Relaxed point defects in Ba3Sr2O8F2 (C2/m)

Each is one defect in a periodic cell, named by the atoms that it adds and removes. Nearby atoms may have rearranged, and its site needn't be the most stable one. Unless it was free, the lattice is the bulk crystal's, which may come from another functional.

One Ba vacancy (Ba23F16O64Sr16, charge -2), relaxed in r2SCAN:
119
Lattice="-7.6776 7.5695 0.0663 -7.6776 -7.5695 0.0663 -3.0716 0 16.5041" pbc="T T T"
Ba -3.788 -1.878 0.042
Ba -3.788 1.878 0.042
Ba -7.678 3.949 0.066
O -9.956 -3.76 1.421
O -6.12 -1.885 1.395
O -9.964 -0.001 1.418
O -2.289 0.001 1.395
O -6.12 1.883 1.395
O -9.957 3.759 1.422
O -6.049 -5.524 1.519
O -6.047 5.521 1.52
O -7.424 -1.885 2.117
O -11.262 0.001 2.144
O -3.608 0 2.105
O -7.424 1.883 2.117
O -7.354 -5.518 2.231
O -11.236 -3.834 2.177
O -11.238 3.83 2.176
O -7.353 5.517 2.232
Ba -13.631 -0.002 3.295
Ba -9.662 -5.703 3.426
Ba -5.856 -0.001 3.42
Ba -9.66 5.702 3.426
Ba -5.84 -3.734 3.471
Ba -9.718 -1.896 3.454
Ba -9.715 1.895 3.454
Ba -5.841 3.736 3.471
O -8.15 -3.755 4.775
O -4.262 -1.85 4.769
O -12 -1.849 4.776
O -15.77 -0.002 4.843
O -8.131 -0.002 4.752
O -11.999 1.85 4.777
O -4.261 1.85 4.769
O -8.151 3.754 4.775
O -1.689 0.002 5.491
O -9.38 -3.778 5.617
O -5.513 -1.889 5.588
O -9.379 0.001 5.573
O -5.513 1.886 5.587
O -9.382 3.775 5.617
O -13.201 -1.968 5.657
O -13.202 1.965 5.655
Sr -7.917 -5.678 6.611
Sr -7.935 -1.877 6.638
Sr -11.818 -0.001 6.616
Sr -4.084 -0.001 6.607
Sr -7.935 1.876 6.638
Sr -7.918 5.676 6.61
Sr -11.735 -3.789 6.665
Sr -11.736 3.787 6.665
F -6.608 -3.774 7.523
F -10.42 -1.864 7.542
F -6.579 -0.001 7.532
F -10.42 1.862 7.542
F -6.609 3.774 7.523
F -10.411 -5.696 7.568
F -14.261 0 7.572
F -10.412 5.694 7.567
F -8.014 -5.695 9.068
F -11.817 -3.776 9.112
F -8.006 -1.864 9.093
F -11.847 0 9.103
F -4.164 -0.001 9.064
F -8.006 1.863 9.093
F -11.817 3.774 9.112
F -8.015 5.695 9.068
Sr -10.507 -5.678 10.027
Sr -6.69 -3.789 9.97
Sr -10.491 -1.878 9.998
Sr -14.342 -0.001 10.028
Sr -6.607 -0.001 10.018
Sr -10.491 1.877 9.998
Sr -6.69 3.788 9.969
Sr -10.507 5.676 10.026
O -9.043 -3.776 11.018
O -5.224 -1.966 10.981
O -12.913 -1.888 11.049
O -12.914 1.888 11.048
O -5.225 1.967 10.979
O -9.044 3.776 11.019
O -16.736 0.001 11.142
O -9.046 0.001 11.06
O -2.654 -0.002 11.792
O -10.274 -3.757 11.861
O -14.166 -1.852 11.867
O -6.427 -1.852 11.858
O -10.293 -0.001 11.882
O -14.165 1.85 11.867
O -6.427 1.848 11.859
O -10.275 3.753 11.86
Ba -8.77 -5.704 13.208
Ba -12.579 -3.736 13.166
Ba -8.714 -1.897 13.18
Ba -12.566 -0.001 13.217
Ba -8.714 1.895 13.18
Ba -12.581 3.735 13.165
Ba -8.769 5.702 13.209
Ba -4.791 -0.001 13.341
O -11.073 -5.519 14.404
O -11.072 5.517 14.404
O -7.188 -3.833 14.461
O -11.002 -1.886 14.52
O -14.818 -0.002 14.531
O -7.163 -0.002 14.492
O -11.001 1.883 14.519
O -7.186 3.827 14.463
O -12.379 -5.524 15.116
O -12.379 5.522 15.116
O -8.47 -3.76 15.214
O -12.307 -1.884 15.239
O -16.138 0.001 15.239
O -8.462 0.002 15.217
O -12.306 1.885 15.24
O -8.472 3.761 15.21
Ba -10.751 -3.949 16.568
Ba -14.636 -1.877 16.597
Ba -10.752 -0.002 16.569
Ba -14.635 1.875 16.596

One Ba vacancy (Ba23F16O64Sr16, charge -1, atomic moments summing to 0.9 μB), loosely relaxed in r2SCAN:
119
Lattice="-7.6776 7.5695 0.0663 -7.6776 -7.5695 0.0663 -3.0716 0 16.5041" pbc="T T T"
O -9.964 -3.766 1.43
O -6.116 -1.888 1.398
O -9.963 0 1.424
O -2.286 -0.003 1.407
O -6.115 1.892 1.4
O -9.952 3.768 1.432
O -6.064 -5.543 1.522
O -6.084 5.565 1.503
O -7.424 -1.889 2.111
O -11.269 -0.004 2.136
O -3.605 0.001 2.096
O -7.419 1.891 2.113
O -7.354 -5.534 2.218
O -11.26 -3.804 2.152
O -11.248 3.813 2.158
O -7.355 5.555 2.193
Ba -9.667 -5.696 3.436
Ba -13.609 0.017 3.359
Ba -5.863 -0.007 3.421
Ba -9.687 5.696 3.448
Ba -5.844 -3.725 3.479
Ba -9.711 -1.895 3.459
Ba -9.712 1.894 3.455
Ba -5.834 3.718 3.495
O -8.148 -3.764 4.769
O -11.998 -1.859 4.767
O -4.267 -1.857 4.761
O -15.785 -0.003 4.835
O -8.128 0.001 4.751
O -11.992 1.861 4.773
O -4.267 1.856 4.757
O -8.146 3.77 4.759
O -1.697 0.002 5.49
O -9.384 -3.777 5.601
O -13.204 -1.953 5.643
O -5.515 -1.884 5.583
O -9.378 -0.001 5.567
O -13.205 1.945 5.64
O -5.514 1.886 5.581
O -9.378 3.777 5.595
Sr -7.925 -5.676 6.623
Sr -7.936 -1.88 6.644
Sr -11.807 -0.001 6.631
Sr -4.082 0.001 6.617
Sr -7.937 1.876 6.645
Sr -7.923 5.679 6.62
Sr -11.738 -3.785 6.68
Sr -11.745 3.782 6.676
F -6.598 -3.776 7.519
F -10.417 -1.867 7.541
F -6.579 0 7.53
F -10.417 1.868 7.539
F -6.601 3.775 7.516
F -10.412 -5.69 7.561
F -14.261 0 7.57
F -10.411 5.686 7.56
F -8.015 -5.69 9.074
F -11.826 -3.776 9.116
F -8.008 -1.868 9.095
F -11.846 -0.001 9.105
F -4.163 -0.002 9.064
F -8.007 1.866 9.095
F -11.827 3.775 9.117
F -8.015 5.689 9.073
Sr -10.504 -5.677 10.019
Sr -6.683 -3.787 9.969
Sr -10.492 -1.88 9.999
Sr -14.344 -0.001 10.029
Sr -6.614 -0.001 10.016
Sr -10.491 1.877 9.998
Sr -6.683 3.785 9.97
Sr -10.504 5.676 10.021
O -9.044 -3.776 11.034
O -5.221 -1.95 10.991
O -5.221 1.951 10.99
O -9.042 3.775 11.032
O -12.913 -1.887 11.053
O -16.731 -0.001 11.146
O -9.047 0 11.066
O -12.913 1.883 11.052
O -2.645 0 11.8
O -10.278 -3.765 11.869
O -14.159 -1.859 11.878
O -6.43 -1.858 11.863
O -10.296 -0.002 11.884
O -14.16 1.855 11.875
O -6.426 1.854 11.867
O -10.278 3.76 11.865
Ba -12.589 -3.733 13.146
Ba -12.594 3.73 13.145
Ba -8.752 -5.695 13.195
Ba -8.707 -1.894 13.177
Ba -12.567 -0.001 13.202
Ba -8.708 1.89 13.174
Ba -8.754 5.695 13.196
Ba -4.81 -0.006 13.301
O -11.072 -5.537 14.424
O -11.072 5.526 14.417
O -7.178 -3.819 14.48
O -11.005 -1.89 14.527
O -14.82 -0.003 14.544
O -7.157 0 14.501
O -11.003 1.885 14.528
O -7.176 3.811 14.481
O -12.357 -5.544 15.122
O -12.363 5.533 15.116
O -8.472 -3.77 15.209
O -12.308 -1.891 15.243
O -16.137 -0.002 15.238
O -8.461 0 15.216
O -12.31 1.884 15.242
O -8.468 3.769 15.213
Ba -6.868 -1.881 16.533
Ba -6.87 1.877 16.533
Ba -10.755 3.906 16.549
Ba -10.742 -3.929 16.569
Ba -14.613 -1.879 16.58
Ba -10.741 -0.004 16.567
Ba -14.636 1.881 16.593

One Sr vacancy (Ba24F16O64Sr15, charge -2), relaxed in r2SCAN:
119
Lattice="-7.6776 7.5695 0.0663 -7.6776 -7.5695 0.0663 -3.0716 0 16.5041" pbc="T T T"
Ba -3.84 -1.889 0.032
Ba -3.838 1.885 0.033
Ba -7.684 -3.792 0.076
Ba -11.522 -1.892 0.122
Ba -11.524 1.892 0.122
Ba -7.685 3.788 0.076
Ba -15.316 0 0.206
O -6.144 -1.847 1.334
O -2.283 -0.002 1.33
O -6.144 1.844 1.335
O -6.112 -5.663 1.382
O -9.95 -3.788 1.401
O -9.979 -0.002 1.438
O -9.951 3.785 1.401
O -6.112 5.66 1.382
O -7.463 -1.861 2.032
O -7.464 1.858 2.033
O -7.408 -5.694 2.112
O -11.267 -3.813 2.093
O -11.308 -0.001 2.114
O -3.581 -0.002 2.06
O -11.268 3.811 2.093
O -7.409 5.692 2.111
Ba -5.891 -3.727 3.393
Ba -5.876 -0.003 3.426
Ba -5.89 3.724 3.393
Ba -9.69 -5.667 3.468
Ba -9.765 -1.867 3.525
Ba -9.768 1.863 3.525
Ba -9.693 5.665 3.469
Ba -13.435 0.001 3.78
O -8.16 -3.706 4.683
O -12.053 -2.089 4.703
O -4.294 -1.854 4.691
O -8.081 -0.003 4.706
O -4.292 1.851 4.692
O -12.054 2.086 4.704
O -8.16 3.702 4.683
O -15.841 -0.001 4.804
O -13.357 -2.111 5.426
O -13.357 2.108 5.427
O -9.389 -3.839 5.516
O -9.335 -0.002 5.524
O -1.722 -0.001 5.505
O -5.514 1.9 5.55
O -9.391 3.836 5.514
O -5.514 -1.906 5.551
Sr -7.928 -5.658 6.62
Sr -7.955 -1.882 6.64
Sr -4.085 -0.003 6.578
Sr -7.957 1.877 6.64
Sr -7.929 5.656 6.62
Sr -11.784 -3.68 6.665
Sr -11.785 3.677 6.664
F -10.441 -5.659 7.543
F -6.616 -3.774 7.536
F -6.562 -0.002 7.518
F -6.616 3.77 7.535
F -10.443 5.654 7.543
F -10.174 -2.169 7.642
F -14.523 0 7.602
F -10.176 2.167 7.643
F -8.011 -5.648 9.122
F -4.139 -0.001 9.067
F -8.012 5.646 9.122
F -11.898 -3.79 9.165
F -7.913 -1.859 9.153
F -7.913 1.854 9.154
F -11.9 3.785 9.164
F -11.856 -0.001 9.302
Sr -10.469 -5.659 9.983
Sr -6.644 -3.778 9.978
Sr -10.489 -1.872 9.961
Sr -14.267 -0.001 9.967
Sr -6.587 -0.002 9.979
Sr -10.488 1.868 9.961
Sr -6.644 3.775 9.979
Sr -10.47 5.656 9.982
O -9.036 -3.774 11.075
O -12.887 -1.925 11.135
O -5.177 -1.896 11.07
O -16.717 -0.001 11.125
O -9.049 -0.003 11.078
O -12.888 1.921 11.134
O -5.176 1.891 11.07
O -9.037 3.771 11.076
O -2.608 0 11.818
O -10.282 -3.796 11.895
O -14.139 -1.897 11.944
O -6.429 -1.887 11.883
O -14.14 1.898 11.944
O -6.428 1.885 11.884
O -10.284 3.795 11.895
O -10.26 -0.002 11.952
Ba -8.716 -5.686 13.169
Ba -12.55 -3.786 13.206
Ba -8.722 -1.9 13.153
Ba -12.565 -0.002 13.183
Ba -4.852 -0.002 13.159
Ba -8.722 1.895 13.152
Ba -12.552 3.784 13.206
Ba -8.716 5.685 13.169
O -10.99 -5.676 14.537
O -7.159 -3.786 14.501
O -11.006 -1.909 14.522
O -7.159 -0.003 14.474
O -11.007 1.906 14.521
O -7.158 3.784 14.501
O -10.991 5.674 14.538
O -14.828 -0.001 14.575
O -12.3 -5.688 15.244
O -8.478 -3.785 15.193
O -12.327 -1.899 15.211
O -8.469 -0.002 15.183
O -12.328 1.896 15.211
O -8.477 3.783 15.192
O -12.301 5.686 15.244
O -16.151 0 15.258
Ba -10.782 -0.002 16.545

One F vacancy (Ba24F15O64Sr16, charge +1), relaxed in r2SCAN:
119
Lattice="-7.6776 7.5695 0.0663 -7.6776 -7.5695 0.0663 -3.0716 0 16.5041" pbc="T T T"
Ba -7.68 -3.793 0.067
Ba -15.348 0 0.134
Ba -7.672 -0.002 0.082
Ba -7.68 3.79 0.067
O -6.118 -5.676 1.419
O -9.969 -3.792 1.43
O -6.114 -1.904 1.412
O -9.975 -0.001 1.432
O -2.281 -0.002 1.362
O -6.115 1.902 1.412
O -9.968 3.789 1.43
O -6.118 5.673 1.42
O -3.603 -0.001 2.047
O -7.428 -5.686 2.127
O -11.272 -3.784 2.15
O -7.43 -1.891 2.108
O -7.43 1.891 2.109
O -11.271 3.782 2.149
O -7.428 5.684 2.127
O -11.273 -0.001 2.164
Ba -9.728 -5.691 3.435
Ba -5.874 -3.776 3.431
Ba -5.856 -0.002 3.438
Ba -5.871 3.773 3.432
Ba -9.73 5.69 3.435
Ba -9.719 -1.893 3.452
Ba -13.56 0.001 3.529
Ba -9.72 1.889 3.452
O -8.157 -3.799 4.722
O -4.285 -1.898 4.735
O -8.122 -0.001 4.738
O -4.285 1.892 4.735
O -8.158 3.797 4.722
O -12.038 -1.9 4.861
O -15.787 -0.002 4.935
O -12.039 1.901 4.862
O -5.541 -1.9 5.54
O -9.371 -0.001 5.536
O -1.744 -0.001 5.516
O -5.541 1.9 5.54
O -9.398 -3.728 5.552
O -9.398 3.725 5.552
O -13.237 -1.761 5.751
O -13.236 1.754 5.753
Sr -8.027 -5.586 6.553
Sr -7.915 -1.875 6.626
Sr -11.554 -0.002 6.593
Sr -4.089 -0.001 6.596
Sr -7.915 1.871 6.627
Sr -8.027 5.584 6.553
Sr -11.813 -3.773 6.679
Sr -11.815 3.77 6.679
F -6.619 -3.756 7.477
F -6.579 -0.001 7.509
F -6.62 3.753 7.478
F -10.398 -5.648 7.581
F -10.37 -1.916 7.557
F -10.371 1.913 7.556
F -10.398 5.644 7.58
F -7.667 -5.872 8.897
F -7.667 5.869 8.896
F -11.974 -0.002 9.026
F -4.203 -0.001 9.041
F -11.894 -3.763 9.119
F -7.996 -1.892 9.088
F -7.996 1.89 9.088
F -11.893 3.759 9.119
Sr -6.657 -3.812 9.945
Sr -6.656 3.809 9.946
Sr -10.598 -5.686 10.035
Sr -10.503 -1.897 9.997
Sr -6.676 -0.001 9.968
Sr -10.503 1.893 9.996
Sr -10.598 5.684 10.033
Sr -14.25 -0.001 10.228
O -9.057 -3.846 10.964
O -5.227 -1.916 11.012
O -9.058 -0.003 11.039
O -5.227 1.912 11.012
O -9.058 3.841 10.962
O -16.743 -0.002 11.063
O -12.839 -1.925 11.173
O -12.839 1.925 11.172
O -10.266 -3.801 11.842
O -6.456 -1.896 11.85
O -10.314 0.001 11.846
O -2.608 -0.002 11.795
O -10.266 3.801 11.842
O -14.126 -1.897 11.93
O -14.124 1.893 11.932
O -6.456 1.894 11.85
Ba -4.889 -0.001 13.141
Ba -8.723 -5.682 13.17
Ba -12.557 -3.791 13.211
Ba -8.728 -1.896 13.15
Ba -8.726 1.893 13.151
Ba -12.558 3.789 13.211
Ba -8.721 5.681 13.171
Ba -12.53 -0.003 13.271
O -11.005 -5.68 14.521
O -7.17 -3.787 14.489
O -10.993 -1.907 14.543
O -7.167 -0.001 14.485
O -10.993 1.904 14.542
O -7.17 3.785 14.49
O -11.005 5.676 14.521
O -14.842 -0.001 14.56
O -12.306 -5.693 15.243
O -8.481 -3.786 15.193
O -8.49 -0.001 15.168
O -8.482 3.784 15.193
O -12.306 5.691 15.243
O -12.303 -1.899 15.252
O -16.15 -0.001 15.27
O -12.302 1.897 15.253
Ba -6.924 -1.891 16.513
Ba -6.922 1.889 16.513
Ba -14.597 -1.891 16.599
Ba -14.599 1.888 16.599

One interstitial Ba atom (Ba25F16O64Sr16, charge +2), relaxed in r2SCAN:
121
Lattice="-7.6776 7.5695 0.0663 -7.6776 -7.5695 0.0663 -3.0716 0 16.5041" pbc="T T T"
Ba -3.831 -1.889 0.032
Ba -11.508 1.89 0.098
O -2.251 -0.028 1.349
O -6.099 -5.68 1.363
O -9.923 -3.785 1.4
O -6.1 -1.89 1.363
O -9.929 0.026 1.416
O -6.105 1.896 1.37
O -9.939 3.785 1.425
O -6.105 5.673 1.369
O -7.399 -5.683 2.078
O -11.221 -3.784 2.115
O -7.4 -1.885 2.077
O -11.223 0.011 2.142
O -3.545 -0.011 2.075
O -7.377 1.9 2.144
O -11.241 3.786 2.143
O -7.377 5.67 2.142
Ba -5.781 3.783 3.343
Ba -9.639 -5.676 3.397
Ba -5.858 -3.787 3.353
Ba -9.64 -1.893 3.397
Ba -13.487 0.031 3.423
Ba -5.808 -0.026 3.356
Ba -9.69 1.902 3.459
Ba -9.69 5.668 3.459
O -11.856 -1.828 4.719
O -8.114 -0.049 4.716
O -4.178 1.828 4.654
O -8.047 3.785 4.708
O -8.086 -3.785 4.767
O -4.274 -1.977 4.76
O -15.792 0.048 4.783
O -11.95 1.977 4.827
O -5.593 -1.841 5.449
O -9.373 -3.783 5.51
O -13.079 -1.926 5.531
O -13.269 1.841 5.516
O -5.401 1.926 5.465
O -1.616 -0.139 5.557
O -9.293 0.139 5.623
O -9.127 3.785 5.732
Sr -7.534 1.745 6.378
Sr -7.533 5.824 6.378
Sr -7.984 -5.686 6.618
Sr -11.616 -3.784 6.589
Sr -7.985 -1.883 6.621
Sr -11.738 0.006 6.634
Sr -4.061 -0.007 6.568
Sr -12.161 3.785 6.646
F -10.388 -5.707 7.521
F -10.388 -1.863 7.521
F -6.486 -0.117 7.486
F -6.525 3.785 7.457
F -6.702 -3.785 7.561
F -14.164 0.117 7.552
F -10.701 1.883 7.685
F -10.701 5.687 7.684
Ba -9.21 3.785 8.313
F -7.717 1.882 8.938
F -7.716 5.688 8.938
F -8.033 -5.707 9.103
F -11.72 -3.785 9.064
F -8.032 -1.862 9.104
F -11.932 -0.116 9.139
F -4.254 0.116 9.073
F -11.894 3.784 9.167
Sr -10.435 -5.684 10.005
Sr -6.802 -3.784 10.037
Sr -10.434 -1.884 10.003
Sr -6.68 0.007 9.989
Sr -6.259 3.784 9.979
Sr -14.357 -0.005 10.056
Sr -10.886 1.748 10.246
Sr -10.886 5.821 10.244
O -9.294 3.786 10.892
O -9.128 0.14 11.001
O -9.045 -3.785 11.114
O -5.338 -1.926 11.094
O -16.806 -0.14 11.068
O -5.15 1.839 11.107
O -12.827 -1.839 11.173
O -13.017 1.927 11.16
O -2.629 0.049 11.843
O -6.468 1.976 11.797
O -10.333 -3.783 11.857
O -14.145 -1.976 11.864
O -6.562 -1.826 11.904
O -10.306 -0.049 11.908
O -10.371 3.785 11.92
O -14.241 1.827 11.97
Ba -8.774 -5.673 13.229
Ba -8.775 -1.895 13.23
Ba -4.94 0.03 13.199
Ba -8.725 1.901 13.167
Ba -8.724 5.668 13.166
Ba -12.565 -3.787 13.266
Ba -12.615 -0.024 13.266
Ba -12.643 3.782 13.278
O -11.021 -5.685 14.546
O -7.198 -3.784 14.509
O -11.022 -1.885 14.547
O -14.874 -0.012 14.549
O -7.196 0.01 14.483
O -11.041 1.9 14.482
O -7.178 3.785 14.483
O -11.041 5.67 14.482
O -8.496 -3.783 15.223
O -8.491 0.027 15.207
O -8.48 3.786 15.2
O -12.321 -5.68 15.262
O -12.321 -1.889 15.263
O -16.169 -0.027 15.274
O -12.314 1.895 15.254
O -12.314 5.675 15.254
Ba -6.919 1.888 16.527
Ba -10.741 -3.786 16.568
Ba -14.595 -1.888 16.594
Ba -10.742 0.027 16.566
Ba -10.744 3.783 16.567
Ba -10.742 7.546 16.568

One interstitial Sr atom (Ba24F16O64Sr17, charge +2), relaxed in r2SCAN:
121
Lattice="-7.6776 7.5695 0.0663 -7.6776 -7.5695 0.0663 -3.0716 0 16.5041" pbc="T T T"
O -6.111 -5.68 1.367
O -9.943 -3.785 1.41
O -6.111 -1.89 1.367
O -9.945 0.026 1.416
O -2.266 -0.027 1.351
O -6.122 1.897 1.38
O -9.955 3.785 1.426
O -6.122 5.672 1.38
O -7.416 -5.686 2.075
O -11.245 -3.784 2.122
O -7.416 -1.883 2.075
O -11.244 0.008 2.135
O -3.566 -0.009 2.069
O -7.398 1.905 2.148
O -11.258 3.785 2.142
O -7.397 5.665 2.148
Ba -9.665 -5.667 3.409
Ba -5.883 -3.787 3.361
Ba -9.665 -1.902 3.409
Ba -13.505 0.024 3.437
Ba -5.827 -0.02 3.371
Ba -5.807 3.783 3.374
Ba -9.705 1.898 3.454
Ba -9.705 5.67 3.455
O -4.284 -1.971 4.747
O -11.891 -1.834 4.74
O -8.123 -0.056 4.711
O -4.213 1.833 4.674
O -8.104 -3.786 4.77
O -15.8 0.054 4.777
O -11.962 1.971 4.812
O -8.12 3.784 4.772
O -9.387 -3.783 5.519
O -5.582 -1.834 5.475
O -1.644 -0.103 5.527
O -13.258 1.833 5.542
O -5.434 1.923 5.497
O -13.111 -1.923 5.563
O -9.322 0.103 5.593
O -9.17 3.786 5.836
Sr -7.609 1.751 6.409
Sr -7.609 5.819 6.41
Sr -7.98 -5.678 6.617
Sr -11.639 -3.785 6.596
Sr -7.98 -1.892 6.618
Sr -11.73 0.024 6.644
Sr -4.052 -0.023 6.577
Sr -12.093 3.784 6.629
F -10.395 -5.702 7.522
F -10.396 -1.868 7.522
F -6.519 -0.094 7.502
F -6.649 3.785 7.496
F -6.671 -3.785 7.551
F -14.197 0.095 7.568
F -10.572 1.934 7.66
F -10.573 5.635 7.659
Sr -9.218 3.786 8.308
F -4.245 0.098 9.049
F -7.864 1.935 8.955
F -7.864 5.635 8.957
F -8.045 -5.701 9.094
F -11.768 -3.784 9.062
F -8.044 -1.869 9.094
F -11.922 -0.098 9.115
F -11.796 3.785 9.119
Sr -10.461 -5.674 9.998
Sr -6.799 -3.785 10.018
Sr -10.46 -1.894 9.997
Sr -14.389 -0.023 10.039
Sr -6.712 0.025 9.973
Sr -6.343 3.784 9.985
Sr -10.835 1.75 10.207
Sr -10.835 5.818 10.206
O -9.271 3.786 10.782
O -9.121 0.102 11.02
O -9.054 -3.785 11.1
O -5.329 -1.918 11.054
O -12.858 -1.834 11.14
O -16.799 -0.102 11.086
O -5.18 1.835 11.075
O -13.007 1.919 11.119
O -10.34 -3.784 11.845
O -2.642 0.055 11.837
O -6.48 1.972 11.799
O -10.324 3.784 11.844
O -14.157 -1.972 11.866
O -6.551 -1.829 11.874
O -10.32 -0.055 11.904
O -14.229 1.829 11.94
Ba -8.772 -5.668 13.212
Ba -8.772 -1.901 13.211
Ba -12.622 -0.023 13.246
Ba -4.944 0.027 13.18
Ba -8.731 1.898 13.164
Ba -12.642 3.783 13.241
Ba -8.731 5.671 13.163
Ba -12.566 -3.787 13.255
O -11.026 -5.688 14.539
O -7.198 -3.785 14.494
O -11.026 -1.883 14.539
O -14.878 -0.009 14.547
O -7.199 0.007 14.481
O -11.046 1.903 14.468
O -7.184 3.785 14.475
O -11.045 5.666 14.469
O -12.33 -5.679 15.249
O -8.5 -3.784 15.206
O -12.33 -1.89 15.25
O -8.498 0.027 15.199
O -12.321 1.898 15.236
O -8.488 3.785 15.19
O -12.321 5.672 15.236
O -16.176 -0.027 15.266
Ba -6.916 -1.896 16.521
Ba -6.924 1.895 16.527
Ba -10.755 -3.788 16.561
Ba -14.602 -1.895 16.593
Ba -10.755 0.021 16.56
Ba -14.593 1.896 16.587
Ba -10.755 3.782 16.562
Ba -10.755 7.554 16.56

One interstitial O atom (Ba24F16O65Sr16, charge -2), relaxed in r2SCAN:
121
Lattice="-7.6776 7.5695 0.0663 -7.6776 -7.5695 0.0663 -3.0716 0 16.5041" pbc="T T T"
Ba -3.826 -1.899 0.068
Ba -11.503 1.899 0.134
O -2.288 0.041 1.323
O -6.113 -5.67 1.393
O -9.97 -3.785 1.409
O -6.113 -1.899 1.392
O -9.965 -0.041 1.39
O -6.121 1.877 1.368
O -6.122 5.692 1.368
O -9.931 3.785 1.457
O -7.423 -5.651 2.1
O -11.306 -3.785 2.07
O -7.423 -1.917 2.1
O -11.264 -0.022 2.119
O -3.586 0.022 2.052
O -7.438 1.902 2.06
O -11.256 3.785 2.137
O -7.439 5.668 2.061
Ba -9.73 -5.653 3.446
Ba -9.731 -1.916 3.446
Ba -5.882 0.022 3.412
Ba -5.904 3.785 3.432
Ba -5.824 -3.785 3.514
Ba -13.56 -0.021 3.479
Ba -9.688 1.84 3.471
Ba -9.687 5.73 3.471
O -8.145 -0.16 4.635
O -8.155 -3.785 4.723
O -4.329 -1.777 4.662
O -15.824 0.159 4.7
O -12.006 1.778 4.73
O -4.304 1.921 4.692
O -11.982 -1.922 4.758
O -8.14 3.784 4.855
O -9.568 3.785 5.263
O -5.596 1.948 5.446
O -13.274 -1.947 5.512
O -1.621 -0.095 5.484
O -9.389 -3.784 5.558
O -5.484 -1.979 5.593
O -9.298 0.094 5.551
O -13.162 1.979 5.659
Sr -7.941 -5.715 6.625
Sr -7.941 -1.855 6.627
Sr -11.921 -0.088 6.649
Sr -4.243 0.088 6.582
Sr -11.751 -3.785 6.662
Sr -11.522 3.784 6.752
Sr -8.124 2.068 6.858
Sr -8.124 5.502 6.857
F -10.538 1.628 7.395
F -10.538 5.941 7.395
F -10.424 -5.714 7.519
F -6.725 -3.785 7.518
F -10.424 -1.855 7.519
F -14.271 -0.04 7.54
F -6.593 0.041 7.473
F -6.386 3.785 7.524
O -9.213 3.785 8.314
F -8 -5.715 9.11
F -11.698 -3.784 9.112
F -7.999 -1.855 9.11
F -4.153 -0.039 9.087
F -12.037 3.785 9.107
F -11.83 0.039 9.153
F -7.884 1.629 9.235
F -7.884 5.941 9.235
Sr -10.297 2.068 9.774
Sr -10.298 5.502 9.774
Sr -6.903 3.785 9.877
Sr -10.482 -5.715 10.003
Sr -6.673 -3.785 9.966
Sr -10.481 -1.854 10.003
Sr -6.502 -0.089 9.979
Sr -14.18 0.09 10.045
O -12.939 -1.978 11.037
O -5.262 1.98 10.97
O -9.033 -3.785 11.069
O -5.149 -1.948 11.117
O -16.801 -0.094 11.144
O -9.123 0.094 11.079
O -12.827 1.949 11.183
O -8.855 3.785 11.367
O -10.283 3.786 11.775
O -10.268 -3.783 11.905
O -6.442 -1.923 11.871
O -2.599 0.16 11.927
O -6.416 1.778 11.9
O -14.119 1.924 11.938
O -14.095 -1.779 11.966
O -10.276 -0.159 11.994
Ba -12.593 -3.786 13.115
Ba -4.859 -0.021 13.149
Ba -8.697 -5.654 13.181
Ba -8.696 -1.914 13.18
Ba -12.536 0.022 13.215
Ba -8.739 1.84 13.155
Ba -12.514 3.784 13.197
Ba -8.74 5.729 13.155
O -11.001 -5.652 14.53
O -11 -1.918 14.529
O -7.159 -0.02 14.51
O -7.167 3.785 14.494
O -7.118 -3.784 14.556
O -14.837 0.021 14.575
O -10.984 1.902 14.566
O -10.985 5.667 14.567
O -12.311 -5.669 15.236
O -8.453 -3.784 15.218
O -12.311 -1.899 15.236
O -8.457 -0.04 15.24
O -8.492 3.785 15.173
O -16.135 0.04 15.305
O -12.302 1.879 15.259
O -12.302 5.692 15.259
Ba -6.916 1.899 16.5
Ba -10.749 -7.545 16.566
Ba -10.749 -3.785 16.568
Ba -14.594 -1.898 16.567
Ba -10.75 -0.024 16.566
Ba -10.75 3.785 16.567
